Relaxed structures from a DFT study of the aqueous cleavage of the Si-O bond of Si(CH2NH2)(OH)2-OSiH3 (a cluster model of a low-k film or a silane's monolayer) by acid hydrolysis with H3O⁺; 3 further explicit waters

They can include metastable forms and fragments. Learned potentials proposed many of the starting structures.

The reactants' complex (1 C, 18 H, 1 N, 7 O and 2 Si atoms, charge +1, singlet), relaxed in B3LYP-D4 in a continuum of water:
29
pbc="F F F"
N 1.575 -1.157 0.741
C 1.207 -1.099 -0.708
Si 0.322 0.468 -1.261
O 1.28 1.782 -1.114
O -1.031 0.717 -0.368
O -0.008 0.273 -2.836
Si -1.067 0.22 -4.098
O -0.67 -1.227 2.488
O -0.542 1.507 2.265
O -2.365 -1.459 0.354
O 2.092 1.586 1.482
H 0.741 -1.272 1.363
H 2.2 -1.949 0.93
H 2.133 -1.203 -1.293
H 0.582 -1.978 -0.927
H 1.676 1.912 -0.218
H -1.615 -0.071 -0.165
H -2.454 0.114 -3.586
H -0.922 1.454 -4.905
H -0.743 -0.963 -4.928
H -0.688 -0.255 2.652
H -3.301 -1.341 0.578
H -0.632 -1.655 3.357
H -1.099 2.198 2.655
H -0.84 1.408 1.332
H 2.054 -0.293 1.061
H -1.892 -1.515 1.218
H 2.766 2.086 1.967
H 1.24 1.714 1.962

The products' complex (1 C, 18 H, 1 N, 7 O and 2 Si atoms, charge +1, singlet), relaxed in B3LYP-D4 in a continuum of water:
29
pbc="F F F"
N 1.552 1.311 0.5
C 2.22 0.557 -0.606
Si 1.191 -0.832 -1.351
O -0.164 -0.253 -2.053
O 0.864 -1.9 -0.149
O -1.243 1.484 -0.256
Si -2.201 2.817 -0.517
O -1.769 -0.308 1.564
O 2.027 -1.514 -2.583
O -1.706 -2.704 0.067
O 0.889 -0.72 2.372
H 2.105 2.129 0.783
H 0.605 1.643 0.228
H 2.468 1.277 -1.4
H 3.168 0.161 -0.213
H -0.674 0.404 -1.519
H -0.046 -2.296 -0.111
H -2.299 3.637 0.716
H -1.547 3.593 -1.594
H -3.564 2.411 -0.939
H -0.906 -0.412 2.022
H 1.017 -1.378 1.656
H -1.87 -1.147 1.065
H 2.748 -2.132 -2.388
H -1.499 0.815 0.464
H -1.912 -3.543 0.51
H -2.197 -2.73 -0.77
H 1.42 0.709 1.342
H 1.323 -1.079 3.161

An intermediate (1 C, 18 H, 1 N, 7 O and 2 Si atoms, charge +1, singlet), relaxed in B3LYP-D4 in a continuum of water:
29
pbc="F F F"
N 0.59 -0.871 1.765
C 1.238 -0.723 0.427
Si 0 -0.697 -1.03
O 0.001 -1.86 -2.255
O 1.15 0.345 -1.915
O -1.135 -1.709 -0.11
Si -1.987 -3.063 -0.414
O 1.908 2.637 -0.839
O -0.437 2.728 0.097
O -1.165 0.57 -1.065
O -0.274 1.802 2.548
H 0.22 0.04 2.104
H 1.232 -1.227 2.482
H 1.898 -1.593 0.285
H 1.875 0.168 0.464
H 0.602 -1.67 -2.989
H 0.882 0.559 -2.821
H -2.886 -2.919 -1.592
H -1.12 -4.251 -0.641
H -2.838 -3.35 0.772
H -0.209 -1.517 1.675
H 2.097 3.28 -1.54
H 1.714 1.766 -1.304
H 0.542 2.821 -0.248
H -0.382 2.453 1.068
H -0.792 1.896 -0.4
H -2.01 0.29 -0.679
H -1.105 1.858 3.048
H 0.39 2.238 3.108
